Relaxed point defects in Bi4Ge3O12 (I-43d)

Each is one defect in a periodic cell, named by the atoms that it adds and removes. Nearby atoms may have rearranged, and its site needn't be the most stable one. Unless it was free, the lattice is the bulk crystal's, which may come from another functional.

One Bi vacancy (Bi15Ge12O48, net moment 1 μB), relaxed in r2SCAN:
75
Lattice="0 0 -10.5431 0 10.5431 0 10.5431 10.5431 -10.5431" pbc="T T T"
Bi 9.705 14.782 -20.156
Ge 10.535 18.362 -19.777
O 9.916 16.94 -18.904
O 9.924 14.346 -18.054
O 7.492 16.581 -17.185
O 7.131 10.149 -17.122
Bi 9.609 16.66 -16.742
O 9.171 18.799 -16.661
O 9.477 12.157 -16.394
Ge 7.895 9.183 -15.867
O 6.667 12.524 -15.471
O 6.599 8.283 -15.122
Bi 6.178 16.707 -14.903
O 8.697 10.046 -14.567
Ge 5.366 13.23 -14.529
O 8.321 16.463 -14.533
Bi 8.92 12.163 -14.197
O 10.204 14.472 -13.986
O 4.601 11.948 -13.602
O 6.082 14.527 -13.588
Ge 9.279 15.764 -13.234
O 6.044 6.636 -12.78
O 4.555 9.26 -12.768
O 10.161 17.109 -12.547
Bi 8.841 19.353 -12.191
O 2 4.872 -11.969
Ge 5.25 7.919 -11.885
O 8.61 10.961 -11.892
O 2.309 11.307 -11.896
O 8.407 15.046 -11.88
Bi 4.364 11.48 -11.52
Bi 6.256 14.915 -11.451
O 6.608 12.798 -11.364
O 3.913 13.579 -11.082
O 3.937 7.187 -10.991
O 6.519 8.683 -10.95
Ge 7.893 11.882 -10.585
Ge 2.578 4.035 -10.541
O 1.267 7.099 -10.226
O 9.152 19.077 -10.045
O 1.15 3.299 -9.822
O 9.026 12.812 -9.665
O 3.325 4.967 -9.251
O 7.084 11.001 -9.292
O 7.53 15.296 -9.317
Bi 3.404 7.069 -8.875
O 4.544 9.599 -8.858
Bi 6.773 8.922 -8.844
O 5.586 6.697 -8.609
O 0.867 8.901 -8.207
O 2.385 11.884 -8.167
Ge 6.571 15.926 -7.978
Ge 3.735 10.655 -7.711
O 1.059 1.102 -7.588
O 5.738 14.533 -7.318
O 4.838 11.899 -7.151
Bi 7.007 12.266 -7.07
Bi 3.607 3.637 -7.02
Ge 0.201 2.497 -6.671
O 3.388 5.785 -6.606
O 3.028 9.66 -6.473
Bi 0.817 9.49 -6.169
O 1.235 7.427 -5.789
O 1.456 3.232 -5.716
Ge 2.656 6.571 -5.231
O 4.079 14.009 -4.884
O 3.935 7.48 -4.441
Bi 4.312 9.612 -4.349
O 1.972 5.576 -3.973
O 2.217 9.726 -3.864
Bi 1.8 3.485 -3.527
O 0.452 1.25 -3.351
Ge 1.349 10.512 -2.548
Bi 1.733 7.009 -1.81
O 0.406 9.213 -1.832
